Relaxed structures from a DFT study of these cases:
- HfCl4 adsorbed on a full inhibitor layer of butanethiol (bound by BuSH → C4H9S* + H*; 5.1 per nm²) on bare C54-TiSi2(001)
- the reaction HfCl4 → HfCl3* + Cl* at a full inhibitor layer of butanethiol (bound by BuSH → C4H9S* + H*; 5.1 per nm²) on bare C54-TiSi2(001)
- the reaction [C4H9S]* + HfCl4 → Cl* + [C4H9S]HfCl3 at a full inhibitor layer of butanethiol (bound by BuSH → C4H9S* + H*; 5.1 per nm²) on bare C54-TiSi2(001)
- HfCl4 adsorbed on a full inhibitor layer of butanethiol (bound by BuSH → C4H9S* + H*; 5.1 per nm²), less one molecule per cell, on bare C54-TiSi2(001)
- the reaction [C4H9S]* + HfCl4 → Cl* + [C4H9S]HfCl3 at a full inhibitor layer of butanethiol (bound by BuSH → C4H9S* + H*; 5.1 per nm²), less one molecule per cell, on bare C54-TiSi2(001)

They can include metastable forms and reference structures, such as a clean host or a free molecule. Learned potentials proposed many of the starting structures, and made any amorphous part.

A slab (C28Cl4H70HfS7Si64Ti32), relaxed in r2SCAN+rVV10 with the first 48 atoms held:
206
Lattice="12.5473 0 0 -1.763 12.492 0 0 0 30" pbc="T T F"
Si 4.962 0.254 6
Ti 2.242 0.781 6
Si 12.07 1.307 6
Si 9.447 1.816 6
Ti 6.727 2.342 6
Si 4.008 2.869 6
Si 1.384 3.377 6
Ti 11.212 3.904 6
Si 8.493 4.43 6
Si 5.869 4.939 6
Ti 3.15 5.465 6
Si 0.43 5.992 6
Si 10.354 6.5 6
Ti 7.634 7.027 6
Si 4.915 7.553 6
Si 2.292 8.062 6
Ti -0.428 8.588 6
Si 9.4 9.115 6
Si 6.776 9.623 6
Ti 4.057 10.15 6
Si 1.338 10.676 6
Si -1.286 11.184 6
Ti 8.542 11.711 6
Si 5.822 12.238 6
Ti 0 0 8.127
Si 9.828 0.527 8.127
Si 7.204 1.035 8.127
Ti 4.485 1.562 8.127
Si 1.765 2.088 8.127
Si 11.689 2.596 8.127
Ti 8.97 3.123 8.127
Si 6.25 3.65 8.127
Si 3.627 4.158 8.127
Ti 0.907 4.684 8.127
Si 10.735 5.211 8.127
Si 8.112 5.719 8.127
Ti 5.392 6.246 8.127
Si 2.673 6.773 8.127
Si 0.049 7.281 8.127
Ti 9.877 7.808 8.127
Si 7.158 8.334 8.127
Si 4.534 8.842 8.127
Ti 1.815 9.369 8.127
Si -0.905 9.896 8.127
Si 9.019 10.404 8.127
Ti 6.299 10.931 8.127
Si 3.58 11.457 8.127
Si 0.956 11.965 8.127
Si -0.003 3.645 10.244
Si 6.298 7.262 10.234
Ti 3.584 7.8 10.233
Si 0.864 8.312 10.25
Si 3.583 0.509 10.255
Si 0.929 1.044 10.254
Ti 10.774 1.564 10.318
Si 8.046 2.095 10.266
Si 5.454 2.574 10.292
Ti 2.691 3.169 10.301
Si 9.926 4.141 10.282
Ti 7.222 4.653 10.266
Si 4.496 5.186 10.303
Si 1.818 5.739 10.275
Ti 11.658 6.258 10.303
Si 8.928 6.769 10.273
Si 10.756 8.868 10.274
Ti 8.092 9.336 10.253
Si 5.333 9.919 10.278
Si 2.775 10.42 10.317
Ti 0.006 10.94 10.347
Si 9.847 11.414 10.264
Si 7.209 11.993 10.283
Ti 6.283 0.008 10.372
Si 7.156 10.604 12.181
Si 11.502 0.189 12.304
Si 3.163 1.711 12.252
Si -0.415 4.789 12.289
Si 6.768 5.983 12.293
Si 3.876 6.5 12.339
Si 2.735 9.007 12.288
Si 0.269 9.388 12.332
Ti 8.545 0.866 12.442
Ti 0.481 2.33 12.42
Si 7.732 3.34 12.42
Si 10.943 7.568 12.424
Ti 5.718 8.502 12.36
Si 10.312 2.919 12.48
Ti 4.937 3.777 12.464
Si 2.222 4.547 12.498
Ti 9.436 5.462 12.465
Ti 1.218 6.977 12.495
Si 8.363 8.058 12.464
Ti 10.149 10.088 12.466
Ti 2.317 11.717 12.463
Si -0.313 12.397 12.523
Si 5.895 1.173 12.721
H 5.948 5.175 13.422
H 4.719 7.249 13.499
H 10.542 6.548 13.639
H 7.236 8.526 13.62
S 4.157 10.102 13.604
H 5.009 0.248 13.721
H 7.151 0.827 13.72
H 5.541 2.422 13.651
Si 8.241 11.772 13.869
S 3.284 3.787 14.418
S 0.712 11.587 14.433
S 11.705 2.222 14.499
S 8.486 4.388 14.493
S 0.806 6.74 14.8
S 9.355 10.203 14.919
H 3.169 1.318 15.048
H 11.504 4.561 14.992
H 6.906 6.184 15.025
H 3.362 6.096 15.081
H 3.85 8.458 15.342
H 0.409 9.087 15.304
C 3.828 9.55 15.329
C 11.944 3.711 15.526
C 3.773 5.179 15.507
H 4.862 5.225 15.467
C 2.849 0.448 15.62
H 0.47 3.896 15.6
C 7.572 5.544 15.608
H 2.822 9.884 15.591
H 10.764 12.063 15.554
H 9.13 7.014 15.738
H -0.915 8.036 15.817
C 0.178 8.139 15.794
H 5.064 2.478 15.905
H 5.877 9.768 15.946
H 4.95 11.246 16.023
H 2.977 12.024 16
H 1.923 0.705 16.144
C 10.304 11.244 16.107
C 4.894 10.169 16.222
H 6.963 4.912 16.262
H 6.362 1.382 16.366
C 8.539 6.385 16.417
H -1.45 10.589 16.474
C 2.162 12.46 16.583
H 10.485 0.003 16.829
C 5.521 1.965 16.753
H 10.227 3.417 16.776
C 11.308 3.548 16.896
C 3.295 5.003 16.936
H 9.245 5.731 16.935
H 7.128 7.933 16.92
H 2.2 5.007 16.953
C 0.748 8.075 17.203
H 1.82 8.297 17.171
H 1.751 11.66 17.208
C 9.427 11.757 17.232
H 3.624 4.038 17.334
H 11.316 5.668 17.271
H 3.532 7.085 17.34
H 11.684 2.638 17.377
H 5.923 2.722 17.431
C 7.824 7.263 17.44
C 4.525 1.062 17.468
H 0.663 7.047 17.57
H 9.395 8.73 17.614
H 8.827 10.939 17.642
C 4.633 9.944 17.708
C 11.6 4.747 17.793
C 3.833 6.138 17.799
H 4.929 6.123 17.77
H 0.095 0.692 17.925
H 3.707 1.674 17.883
H 4.688 8.874 17.933
H 0.278 10.053 17.94
H 0.134 4.819 17.951
H 3.61 10.259 17.95
H 7.218 6.632 18.1
H -1.018 8.884 18.124
C 0.067 9.008 18.199
H 5.03 0.577 18.309
C 8.811 8.075 18.265
C 10.254 12.389 18.346
H 6.65 10.392 18.353
H 5.569 11.781 18.383
C 5.627 10.706 18.574
H 9.511 7.419 18.792
H -1.604 11.64 18.754
H 9.802 4.631 19.002
H 8.311 8.698 19.01
H 10.463 1.221 19.072
C 10.888 4.659 19.135
C 3.352 6.096 19.241
H 2.26 6.089 19.291
Cl 1.581 2.802 19.393
C 11.141 0.456 19.458
C 0.506 8.725 19.629
H 5.446 10.54 19.637
H 11.175 3.75 19.67
H 3.715 5.2 19.748
H 1.584 8.863 19.745
H 11.124 5.511 19.776
H 3.706 6.962 19.805
H 0.277 7.691 19.9
H 8.766 12.159 19.904
H 11.735 0.909 20.254
H 0.005 9.378 20.345
Cl 1.442 11.983 20.334
Cl 5.275 2.743 20.474
Hf 3.19 1.772 20.684
Cl 2.55 2.084 22.867

A slab (C28H70S7Si64Ti32), relaxed in r2SCAN+rVV10 with the first 48 atoms held:
201
Lattice="12.5473 0 0 -1.763 12.492 0 0 0 27.5" pbc="T T F"
Si 4.962 0.254 6
Ti 2.242 0.781 6
Si 12.07 1.307 6
Si 9.447 1.816 6
Ti 6.727 2.342 6
Si 4.008 2.869 6
Si 1.384 3.377 6
Ti 11.212 3.904 6
Si 8.493 4.43 6
Si 5.869 4.939 6
Ti 3.15 5.465 6
Si 0.43 5.992 6
Si 10.354 6.5 6
Ti 7.634 7.027 6
Si 4.915 7.553 6
Si 2.292 8.062 6
Ti -0.428 8.588 6
Si 9.4 9.115 6
Si 6.776 9.623 6
Ti 4.057 10.15 6
Si 1.338 10.676 6
Si -1.286 11.184 6
Ti 8.542 11.711 6
Si 5.822 12.238 6
Ti 0 0 8.127
Si 9.828 0.527 8.127
Si 7.204 1.035 8.127
Ti 4.485 1.562 8.127
Si 1.765 2.088 8.127
Si 11.689 2.596 8.127
Ti 8.97 3.123 8.127
Si 6.25 3.65 8.127
Si 3.627 4.158 8.127
Ti 0.907 4.684 8.127
Si 10.735 5.211 8.127
Si 8.112 5.719 8.127
Ti 5.392 6.246 8.127
Si 2.673 6.773 8.127
Si 0.049 7.281 8.127
Ti 9.877 7.808 8.127
Si 7.158 8.334 8.127
Si 4.534 8.842 8.127
Ti 1.815 9.369 8.127
Si -0.905 9.896 8.127
Si 9.019 10.404 8.127
Ti 6.299 10.931 8.127
Si 3.58 11.457 8.127
Si 0.956 11.965 8.127
Si 0.004 3.64 10.243
Si 6.29 7.266 10.237
Ti 3.583 7.803 10.226
Si 0.869 8.306 10.246
Si 3.577 0.52 10.263
Si 0.939 1.038 10.259
Ti 10.784 1.547 10.294
Si 8.052 2.095 10.265
Si 5.445 2.58 10.295
Ti 2.694 3.166 10.305
Si 9.918 4.151 10.257
Ti 7.214 4.662 10.264
Si 4.488 5.189 10.314
Si 1.826 5.729 10.284
Ti 11.663 6.25 10.315
Si 8.926 6.779 10.269
Si 10.751 8.872 10.272
Ti 8.084 9.345 10.254
Si 5.329 9.925 10.277
Si 2.773 10.414 10.321
Ti 0.007 10.938 10.348
Si 9.85 11.415 10.272
Si 7.211 11.995 10.285
Ti 6.28 0.014 10.373
Si 7.153 10.619 12.191
Si 11.49 0.2 12.329
Si 3.164 1.72 12.268
Si 10.233 2.946 12.328
Si -0.408 4.764 12.303
Si 6.76 5.991 12.3
Si 3.851 6.519 12.344
Si 2.724 8.983 12.297
Si 0.258 9.374 12.325
Ti 0.465 2.334 12.441
Si 7.697 3.337 12.413
Ti 9.418 5.461 12.448
Si 10.915 7.571 12.424
Ti 5.714 8.512 12.358
Ti 8.558 0.874 12.456
Ti 4.968 3.778 12.488
Si 2.252 4.524 12.539
Ti 1.2 6.951 12.492
Si 8.347 8.061 12.453
Ti 10.149 10.088 12.472
Ti 2.309 11.712 12.461
Si -0.326 12.378 12.519
Si 5.906 1.171 12.734
H 5.983 5.192 13.461
H 4.72 7.268 13.488
H 10.483 6.539 13.618
H 7.227 8.535 13.615
S 4.137 10.088 13.619
H 4.998 0.244 13.702
H 7.158 0.82 13.736
H 5.532 2.397 13.68
Si 8.244 11.778 13.893
S 3.375 3.832 14.449
S 0.72 11.54 14.426
S 8.558 4.339 14.471
S -0.124 1.924 14.685
S 0.57 6.587 14.749
S 9.316 10.161 14.919
H 4.476 5.905 15.04
H 2.921 1.312 15.088
H 7.253 6.33 15.055
H 11.599 4.143 15.241
H 0.712 8.96 15.213
H 3.626 8.433 15.305
C 3.78 9.515 15.332
C 3.74 5.27 15.536
C 2.845 0.373 15.641
C 7.805 5.574 15.619
H 2.81 5.834 15.648
H 2.85 9.996 15.639
H 10.766 11.957 15.629
C 0.256 8.108 15.718
H -0.828 8.273 15.717
H 3.159 12.315 15.742
C 11.87 3.253 15.813
H 9.631 6.691 15.782
H 5.835 9.335 15.939
H 5.205 10.967 16.034
C 10.277 11.134 16.15
C 4.949 9.917 16.22
H 1.975 0.448 16.297
H 10.963 2.873 16.293
H 7.1 5.029 16.252
C 4.114 0.096 16.429
H 1.182 4.155 16.368
H 4.685 2.14 16.513
C 8.903 6.216 16.452
H 11.046 10.447 16.51
H 5.171 4.197 16.735
C 0.387 3.579 16.849
H 8.618 12.293 16.841
C 4.267 4.798 16.879
H 7.832 8.031 16.858
H 9.449 5.441 17
H 1.863 7.74 17.087
C 0.79 7.968 17.134
H 2.201 11.738 17.103
C 4.549 1.32 17.222
H 0.851 2.658 17.221
H 6.649 0.807 17.32
H 5.29 6.645 17.284
C 9.395 11.647 17.269
H 3.533 4.143 17.361
C 8.358 7.255 17.426
H 1.016 10.081 17.468
H -0.682 5.263 17.636
H 0.317 7.112 17.623
H 10.19 8.384 17.6
C 4.64 9.73 17.702
H -0.051 0.751 17.772
C 4.583 5.977 17.791
H 8.877 10.815 17.758
H 3.745 1.629 17.901
H 3.668 6.559 17.948
H 4.338 8.695 17.886
C 5.838 1.092 17.997
C -0.189 4.364 18.022
C 0.587 9.216 17.986
H 3.78 10.353 17.968
H 7.619 6.79 18.088
H -0.483 9.422 18.086
C 9.469 7.887 18.253
C 10.2 12.441 18.293
H 6.68 9.436 18.367
H 6.148 11.117 18.412
H 6.15 1.995 18.526
H 11.575 3.769 18.505
H 1.649 5.366 18.585
C 5.829 10.086 18.584
H 5.726 0.295 18.737
H -1.58 11.796 18.737
H 10.012 7.13 18.825
H 10.331 1.209 18.955
C 0.875 4.744 19.042
H 6.079 4.978 19.001
H 9.086 8.629 18.957
C 5.15 5.54 19.134
H 2.268 8.859 19.31
C 11.082 0.541 19.385
H 1.365 3.851 19.443
C 1.199 9.072 19.373
H 5.587 9.981 19.644
H 4.445 4.894 19.662
H 5.368 6.396 19.776
H 0.455 5.299 19.884
H 0.731 8.249 19.919
H 8.788 12.249 19.93
H 1.073 9.981 19.965
H 11.666 1.114 20.107

A slab (C28H70S7Si64Ti32), relaxed in r2SCAN+rVV10 with the first 48 atoms held:
201
Lattice="12.5473 0 0 -1.763 12.492 0 0 0 27.5" pbc="T T F"
Si 4.962 0.254 6
Ti 2.242 0.781 6
Si 12.07 1.307 6
Si 9.447 1.816 6
Ti 6.727 2.342 6
Si 4.008 2.869 6
Si 1.384 3.377 6
Ti 11.212 3.904 6
Si 8.493 4.43 6
Si 5.869 4.939 6
Ti 3.15 5.465 6
Si 0.43 5.992 6
Si 10.354 6.5 6
Ti 7.634 7.027 6
Si 4.915 7.553 6
Si 2.292 8.062 6
Ti -0.428 8.588 6
Si 9.4 9.115 6
Si 6.776 9.623 6
Ti 4.057 10.15 6
Si 1.338 10.676 6
Si -1.286 11.184 6
Ti 8.542 11.711 6
Si 5.822 12.238 6
Ti 0 0 8.127
Si 9.828 0.527 8.127
Si 7.204 1.035 8.127
Ti 4.485 1.562 8.127
Si 1.765 2.088 8.127
Si 11.689 2.596 8.127
Ti 8.97 3.123 8.127
Si 6.25 3.65 8.127
Si 3.627 4.158 8.127
Ti 0.907 4.684 8.127
Si 10.735 5.211 8.127
Si 8.112 5.719 8.127
Ti 5.392 6.246 8.127
Si 2.673 6.773 8.127
Si 0.049 7.281 8.127
Ti 9.877 7.808 8.127
Si 7.158 8.334 8.127
Si 4.534 8.842 8.127
Ti 1.815 9.369 8.127
Si -0.905 9.896 8.127
Si 9.019 10.404 8.127
Ti 6.299 10.931 8.127
Si 3.58 11.457 8.127
Si 0.956 11.965 8.127
Si -0.002 3.643 10.247
Si 6.3 7.261 10.237
Ti 3.585 7.799 10.236
Si 0.868 8.31 10.247
Si 3.582 0.513 10.255
Si 0.93 1.042 10.255
Ti 10.775 1.562 10.319
Si 8.045 2.095 10.265
Si 5.452 2.577 10.296
Ti 2.689 3.168 10.3
Si 9.928 4.139 10.281
Ti 7.221 4.655 10.269
Si 4.494 5.184 10.305
Si 1.822 5.737 10.273
Ti 11.662 6.255 10.304
Si 8.929 6.768 10.273
Si 10.756 8.866 10.272
Ti 8.093 9.334 10.252
Si 5.332 9.92 10.279
Si 2.773 10.419 10.314
Ti 0.006 10.938 10.345
Si 9.848 11.412 10.261
Si 7.208 11.992 10.282
Ti 6.282 0.009 10.368
Si 7.156 10.601 12.178
Si 11.504 0.182 12.301
Si 3.162 1.714 12.255
Si -0.413 4.784 12.294
Si 6.764 5.979 12.303
Si 3.884 6.501 12.345
Si 2.732 9.009 12.289
Si 0.262 9.382 12.326
Ti 8.539 0.862 12.442
Ti 0.48 2.323 12.422
Si 7.731 3.335 12.411
Si 10.939 7.565 12.421
Ti 5.716 8.503 12.365
Si 10.311 2.914 12.482
Ti 4.943 3.78 12.475
Si 2.225 4.549 12.498
Ti 9.44 5.455 12.464
Ti 1.222 6.974 12.49
Si 8.357 8.055 12.464
Ti 10.145 10.084 12.462
Ti 2.319 11.721 12.456
Si -0.313 12.383 12.522
Si 5.894 1.185 12.716
H 5.959 5.175 13.45
H 4.714 7.262 13.511
H 10.542 6.546 13.633
H 7.235 8.528 13.623
S 4.15 10.12 13.596
H 5 0.255 13.697
H 7.146 0.827 13.719
H 5.531 2.416 13.672
Si 8.239 11.766 13.864
S 3.272 3.766 14.41
S 0.727 11.565 14.428
S 11.681 2.213 14.489
S 8.509 4.403 14.495
S 0.78 6.714 14.787
S 9.356 10.2 14.915
H 11.512 4.547 15.024
H 2.814 1.364 15.064
H 3.512 6.064 15.112
H 6.995 6.248 15.069
H 0.602 9.087 15.255
C 3.817 9.606 15.331
H 3.733 8.517 15.351
C 11.943 3.681 15.538
H 10.746 12.08 15.526
C 2.773 0.43 15.628
H 0.473 3.849 15.608
C 3.751 5.104 15.575
C 7.674 5.6 15.629
H 9.304 6.996 15.646
H 2.857 10.041 15.617
H 4.874 0.012 15.739
H 4.837 5.02 15.668
H -0.806 8.179 15.803
C 0.29 8.175 15.766
H 5.896 9.647 15.876
H 5.09 11.195 16.02
C 10.309 11.254 16.088
C 4.959 10.12 16.194
H 1.897 0.467 16.283
H 7.084 4.998 16.326
C 4.049 0.222 16.428
C 8.717 6.416 16.369
H -1.426 10.613 16.44
H 4.534 2.299 16.598
H 10.228 3.438 16.801
H 2.03 5.278 16.827
H 8.725 12.486 16.835
C 11.317 3.499 16.91
C 3.072 4.964 16.926
H 9.418 5.737 16.863
H 7.463 8.08 16.898
H 1.968 8.083 17.102
H 2.184 11.837 17.078
H 3.066 3.916 17.241
C 0.875 8.113 17.17
C 9.44 11.751 17.226
C 4.418 1.44 17.267
H 11.641 2.549 17.346
H 6.539 1.021 17.378
H 11.493 5.596 17.356
C 8.112 7.356 17.405
H 9.815 8.679 17.506
H 0.74 10.229 17.543
H 3.818 6.844 17.647
H 8.85 10.924 17.634
H 0.573 7.178 17.653
C 4.724 9.873 17.679
H 0.097 0.696 17.932
H 3.594 1.683 17.949
C 11.696 4.64 17.85
H 4.594 8.8 17.858
H 0.231 4.616 18.02
C 3.772 5.804 17.988
C 0.457 9.293 18.041
H 3.783 10.35 17.978
C 5.703 1.223 18.054
H 4.813 5.471 18.085
H 7.474 6.788 18.092
H -0.634 9.31 18.128
C 9.199 8.084 18.185
H 6.802 9.893 18.277
C 10.267 12.378 18.343
H 6.019 11.468 18.375
C 5.869 10.398 18.535
H 5.963 2.1 18.649
H 5.611 0.373 18.735
H 9.856 7.372 18.692
H -1.579 11.632 18.736
H 8.787 8.755 18.942
H 9.883 4.637 19.043
H 10.458 1.174 19.094
C 10.966 4.572 19.184
C 3.076 5.734 19.34
H 2.048 6.096 19.267
C 1.074 9.233 19.432
H 2.165 9.207 19.377
C 11.152 0.417 19.468
H 5.682 10.238 19.598
H 11.173 3.63 19.696
H 3.039 4.705 19.705
H 11.265 5.385 19.849
H 8.794 12.105 19.907
H 0.752 8.333 19.961
H 0.788 10.096 20.038
H 3.589 6.338 20.091
H 11.745 0.869 20.266

A slab (C28H70S7Si64Ti32), relaxed in r2SCAN+rVV10 with the first 48 atoms held:
201
Lattice="12.5473 0 0 -1.763 12.492 0 0 0 27.5" pbc="T T F"
Si 4.962 0.254 6
Ti 2.242 0.781 6
Si 12.07 1.307 6
Si 9.447 1.816 6
Ti 6.727 2.342 6
Si 4.008 2.869 6
Si 1.384 3.377 6
Ti 11.212 3.904 6
Si 8.493 4.43 6
Si 5.869 4.939 6
Ti 3.15 5.465 6
Si 0.43 5.992 6
Si 10.354 6.5 6
Ti 7.634 7.027 6
Si 4.915 7.553 6
Si 2.292 8.062 6
Ti -0.428 8.588 6
Si 9.4 9.115 6
Si 6.776 9.623 6
Ti 4.057 10.15 6
Si 1.338 10.676 6
Si -1.286 11.184 6
Ti 8.542 11.711 6
Si 5.822 12.238 6
Ti 0 0 8.127
Si 9.828 0.527 8.127
Si 7.204 1.035 8.127
Ti 4.485 1.562 8.127
Si 1.765 2.088 8.127
Si 11.689 2.596 8.127
Ti 8.97 3.123 8.127
Si 6.25 3.65 8.127
Si 3.627 4.158 8.127
Ti 0.907 4.684 8.127
Si 10.735 5.211 8.127
Si 8.112 5.719 8.127
Ti 5.392 6.246 8.127
Si 2.673 6.773 8.127
Si 0.049 7.281 8.127
Ti 9.877 7.808 8.127
Si 7.158 8.334 8.127
Si 4.534 8.842 8.127
Ti 1.815 9.369 8.127
Si -0.905 9.896 8.127
Si 9.019 10.404 8.127
Ti 6.299 10.931 8.127
Si 3.58 11.457 8.127
Si 0.956 11.965 8.127
Si -0.003 3.642 10.245
Si 6.297 7.263 10.238
Ti 3.585 7.801 10.235
Si 0.868 8.311 10.248
Si 3.585 0.512 10.255
Si 0.93 1.041 10.255
Ti 10.775 1.561 10.317
Si 8.046 2.094 10.263
Si 5.45 2.578 10.296
Ti 2.689 3.169 10.301
Si 9.926 4.138 10.28
Ti 7.221 4.656 10.266
Si 4.493 5.186 10.307
Si 1.82 5.739 10.273
Ti 11.661 6.254 10.304
Si 8.928 6.769 10.273
Si 10.756 8.865 10.273
Ti 8.093 9.334 10.252
Si 5.333 9.92 10.279
Si 2.776 10.417 10.316
Ti 0.008 10.938 10.346
Si 9.849 11.412 10.262
Si 7.209 11.991 10.283
Ti 6.283 0.01 10.369
Si 7.16 10.6 12.181
Si 11.503 0.184 12.3
Si 3.167 1.713 12.254
Si -0.417 4.782 12.292
Si 6.764 5.981 12.302
Si 3.88 6.504 12.346
Si 2.732 9.006 12.293
Si 0.262 9.381 12.327
Ti 8.544 0.863 12.441
Ti 0.482 2.324 12.42
Si 7.722 3.331 12.403
Si 10.937 7.562 12.423
Ti 5.716 8.504 12.365
Si 10.312 2.914 12.481
Ti 4.941 3.78 12.477
Si 2.224 4.551 12.497
Ti 9.435 5.452 12.462
Ti 1.219 6.972 12.492
Si 8.36 8.055 12.463
Ti 10.148 10.085 12.464
Ti 2.324 11.725 12.455
Si -0.311 12.384 12.522
Si 5.907 1.198 12.723
H 5.957 5.177 13.446
H 4.714 7.261 13.511
H 10.537 6.536 13.631
H 7.237 8.528 13.621
S 4.151 10.119 13.598
H 5.008 0.259 13.69
H 7.153 0.825 13.728
H 5.529 2.42 13.684
Si 8.241 11.768 13.866
S 3.27 3.769 14.411
S 0.736 11.566 14.429
S 11.697 2.205 14.49
S 8.499 4.38 14.485
S 0.767 6.708 14.786
S 9.363 10.206 14.918
H 11.52 4.538 15.028
H 2.806 1.366 15.07
H 3.486 6.071 15.104
H 6.977 6.212 15.081
H 0.624 9.082 15.249
C 3.821 9.609 15.335
H 3.725 8.521 15.356
C 11.942 3.671 15.547
H 10.744 12.096 15.522
C 2.786 0.429 15.631
H 0.47 3.838 15.636
H 4.834 5.049 15.646
C 3.747 5.115 15.567
C 7.677 5.578 15.63
H 9.271 7.014 15.599
H 2.867 10.054 15.625
H 4.89 0.017 15.707
H -0.805 8.199 15.787
C 0.292 8.177 15.759
H 5.901 9.622 15.877
H 5.119 11.184 16.008
C 10.32 11.264 16.085
C 4.972 10.113 16.193
H 1.92 0.453 16.298
H 7.112 4.973 16.346
C 8.728 6.412 16.339
C 4.078 0.236 16.409
H -1.406 10.629 16.426
H 4.543 2.319 16.536
H 10.204 3.441 16.782
H 2.036 5.259 16.84
H 9.466 5.746 16.796
C 11.292 3.485 16.909
C 3.088 4.973 16.928
H 7.459 8.041 16.937
H 8.733 12.479 16.851
H 1.959 8.051 17.104
H 2.228 11.86 17.074
C 4.462 1.468 17.221
C 0.866 8.11 17.166
C 9.458 11.75 17.233
H 6.593 1.087 17.254
H 11.595 2.526 17.34
H 3.114 3.93 17.256
H 11.508 5.574 17.371
C 8.144 7.326 17.409
H 9.821 8.684 17.463
H 0.783 10.231 17.519
H 3.8 6.881 17.604
H 8.881 10.917 17.646
H 0.537 7.187 17.655
C 4.738 9.886 17.682
H 0.105 0.712 17.927
H 3.662 1.712 17.93
C 11.675 4.611 17.865
H 4.589 8.818 17.874
C 5.78 1.28 17.96
C 3.783 5.847 17.966
C 0.477 9.308 18.026
H 3.809 10.385 17.978
H 0.205 4.56 18.061
H 4.832 5.539 18.054
H 7.545 6.736 18.113
H -0.613 9.354 18.113
C 9.242 8.069 18.157
H 6.817 9.866 18.281
H 6.076 11.463 18.338
C 10.292 12.383 18.342
H 6.046 2.169 18.537
C 5.897 10.402 18.524
H 9.933 7.367 18.632
H 5.73 0.436 18.652
H -1.538 11.645 18.721
H 8.844 8.725 18.935
H 9.832 4.649 19.009
H 10.471 1.148 19.12
C 10.908 4.554 19.179
C 3.108 5.787 19.328
H 2.066 6.108 19.26
C 1.092 9.247 19.418
H 2.182 9.185 19.363
C 11.186 0.404 19.481
H 5.706 10.273 19.592
H 11.077 3.603 19.69
H 3.115 4.767 19.721
H 11.211 5.355 19.858
H 8.849 12.08 19.928
H 0.742 8.364 19.959
H 0.835 10.126 20.012
H 3.608 6.429 20.056
H 11.782 0.867 20.27
